Relaxed surfaces of SrCaGa4 (P6/mmm)

Miller indices refer to the conventional cell with roughly a = 4.3 Å, c = 9.0 Å. A slab's termination, or an adsorbate's site, needn't be the most stable one. Unless it was free, the lattice is the bulk crystal's, which may come from another functional.

A (0001) slab (2 Ca, 8 Ga and 2 Sr atoms), relaxed in r2SCAN with the first 6 atoms held:
12
Lattice="4.2747 0 0 -2.1374 3.702 0 0 0 31.3989" pbc="T T F"
Ga 2.137 1.234 12.095
Ga 0 2.468 12.095
Sr 0 0 14.498
Ga 2.137 1.234 16.901
Ga 0 2.468 16.901
Ca 0 0 19.098
Ga 2.137 1.234 8.051
Ga 0 2.468 8.051
Ca 0 0 9.981
Ga 2.137 1.234 21.291
Ga 0 2.468 21.291
Sr 0 0 23.456

A (0001) slab (4 Ca, 16 Ga and 4 Sr atoms), relaxed in r2SCAN:
24
Lattice="4.2747 0 0 0 7.4041 0 0 0 33.8019" pbc="T T F"
Sr 0 0 8.192
Ga 2.137 1.277 10.159
Ga 0 2.493 10.2
Ga 0 4.911 10.2
Ga 2.137 6.127 10.159
Ca 2.137 3.702 12.346
Ca 0 0 12.38
Ga 2.137 1.235 14.505
Ga 0 2.468 14.518
Ga 0 4.936 14.518
Ga 2.137 6.17 14.505
Sr 0 0 16.912
Sr 2.137 3.702 16.89
Ga 2.137 1.234 19.284
Ga 0 2.467 19.297
Ga 0 4.937 19.297
Ga 2.137 6.171 19.284
Ca 2.137 3.702 21.421
Ca 0 0 21.456
Ga 2.137 1.209 23.602
Ga 0 2.425 23.643
Ga 0 4.979 23.643
Ga 2.137 6.195 23.602
Sr 2.137 3.702 25.61

A (10-12) slab (5 Ca, 20 Ga and 5 Sr atoms), relaxed in r2SCAN with the first 6 atoms held:
30
Lattice="4.2747 0 0 0 11.8101 0 0 0 28.0269" pbc="T T F"
Ga 2.137 11.691 13.468
Ga 0 5.946 13.597
Sr 0 2.526 14.013
Ca 2.137 8.431 14.013
Ga 0 10.917 14.43
Ga 2.137 5.172 14.559
Ga 2.137 5.224 7.869
Ca 2.137 1.915 7.987
Sr 0 7.673 8.324
Ga 0 4.163 8.547
Ga 0 11.645 8.505
Ga 2.137 10.542 9.257
Ga 0 2.137 10.261
Ga 2.137 8.359 10.731
Sr 2.137 4.858 11.114
Ga 2.137 1.155 11.219
Ca 0 10.601 11.464
Ga 0 7.484 11.664
Ga 0 9.379 16.362
Ca 0 6.262 16.563
Ga 2.137 3.898 16.808
Sr 2.137 0.195 16.913
Ga 2.137 8.504 17.296
Ga 0 2.916 17.765
Ga 2.137 6.321 18.77
Ga 0 0.89 19.48
Ga 0 5.218 19.522
Sr 0 9.19 19.703
Ca 2.137 3.138 20.04
Ga 2.137 11.639 20.157

A (10-13) slab (10 Ca, 40 Ga and 10 Sr atoms), relaxed in r2SCAN with the first 18 atoms held:
60
Lattice="4.2747 0 0 0 28.8446 0 0 0 27.2089" pbc="T T F"
Ga 2.137 5.287 12.148
Ga 0 19.709 12.148
Sr 2.137 8.721 12.424
Sr 0 23.143 12.424
Ga 2.137 12.154 12.699
Ga 0 26.577 12.699
Ga 0 11.204 13.487
Ga 2.137 25.626 13.487
Ca 2.137 0.084 13.604
Ca 0 14.506 13.604
Ga 2.137 3.387 13.722
Ga 0 17.809 13.722
Ga 0 2.436 14.509
Ga 2.137 16.859 14.509
Sr 0 5.87 14.785
Sr 2.137 20.292 14.785
Ga 0 9.303 15.061
Ga 2.137 23.726 15.061
Sr 0 1.073 8.034
Ga 0 4.301 8.805
Ca 2.137 6.329 8.803
Ca 0 20.82 8.782
Ga 2.137 18.82 8.95
Ga 2.137 9.474 9.245
Ga 0 23.937 9.208
Ga 2.137 3.084 9.296
Ga 0 17.69 9.528
Ga 0 8.391 9.807
Ga 2.137 22.832 9.78
Sr 0 11.781 10
Sr 2.137 26.176 10.04
Ga 2.137 0.649 10.292
Ga 0 15.232 10.51
Ga 0 6.113 11.089
Ga 2.137 14.102 11.087
Ga 0 28.519 11.138
Ga 2.137 20.615 11.158
Ca 0 2.838 11.548
Ca 2.137 17.201 11.556
Ca 2.137 11.812 15.653
Ca 0 26.175 15.661
Ga 0 0.493 16.071
Ga 2.137 8.397 16.05
Ga 2.137 14.911 16.122
Ga 0 22.9 16.12
Ga 0 13.781 16.699
Ga 2.137 28.364 16.917
Sr 2.137 2.837 17.168
Sr 0 17.232 17.208
Ga 2.137 6.181 17.429
Ga 0 20.622 17.402
Ga 0 11.323 17.681
Ga 2.137 25.929 17.913
Ga 0 5.076 18
Ga 2.137 19.539 17.964
Ga 2.137 10.193 18.259
Ca 0 8.193 18.427
Ca 2.137 22.684 18.406
Ga 0 24.712 18.404
Sr 0 27.94 19.175

A (10-11) slab (10 Ca, 40 Ga and 10 Sr atoms), relaxed in r2SCAN:
60
Lattice="8.5495 0 0 2.1374 9.9178 0 0 0 32.5723" pbc="T T F"
Ca 8.551 4.87 7.615
Ga 2.394 3.46 8.629
Ga 6.163 3.455 8.626
Ga 8.55 2.313 9.349
Ga 4.277 1.987 9.396
Ga 2.177 5.942 9.39
Ga 6.372 5.937 9.39
Sr 4.288 8.624 9.381
Sr 8.538 8.603 9.441
Ga 4.275 4.966 10.582
Ga 8.547 4.972 10.665
Ga 8.553 0.402 11.237
Ga 4.272 0.319 11.337
Ca 2.148 2.8 11.594
Ca 6.401 2.798 11.597
Ga 4.247 9.779 12.508
Ga 8.577 9.771 12.51
Sr 2.147 7.07 12.712
Sr 6.402 7.072 12.723
Ga 4.275 4.482 13.152
Ga 8.549 4.481 13.169
Ga 2.141 4.038 14.35
Ga 6.407 4.035 14.355
Ca 4.275 1.463 14.628
Ca 8.549 1.458 14.626
Ga 4.27 8.856 14.792
Ga 8.554 8.863 14.799
Ga 2.137 8.408 15.937
Ga 6.413 8.407 15.926
Sr 4.274 5.775 16.285
Sr 8.551 5.77 16.287
Ga 2.138 3.136 16.636
Ga 6.412 3.137 16.646
Ga 4.27 2.681 17.773
Ga 8.554 2.689 17.78
Ca 2.138 0.169 17.946
Ca 6.412 0.163 17.944
Ga 2.134 7.506 18.222
Ga 6.417 7.51 18.217
Ga 4.275 7.063 19.403
Ga 8.549 7.062 19.42
Sr 6.422 4.473 19.849
Sr 2.128 4.475 19.86
Ga 4.247 1.774 20.062
Ga 8.577 1.766 20.064
Ca 2.127 8.744 20.978
Ca 6.423 8.747 20.976
Ga 6.415 1.307 21.235
Ga 2.134 1.225 21.335
Ga 4.277 6.573 21.908
Ga 8.549 6.579 21.99
Sr 4.286 2.942 23.131
Sr 8.537 2.921 23.192
Ga 2.098 5.602 23.182
Ga 6.452 5.607 23.182
Ga 4.274 9.231 23.223
Ga 8.547 9.557 23.176
Ga 1.881 8.085 23.944
Ga 6.662 8.089 23.946
Ca 4.274 6.675 24.958
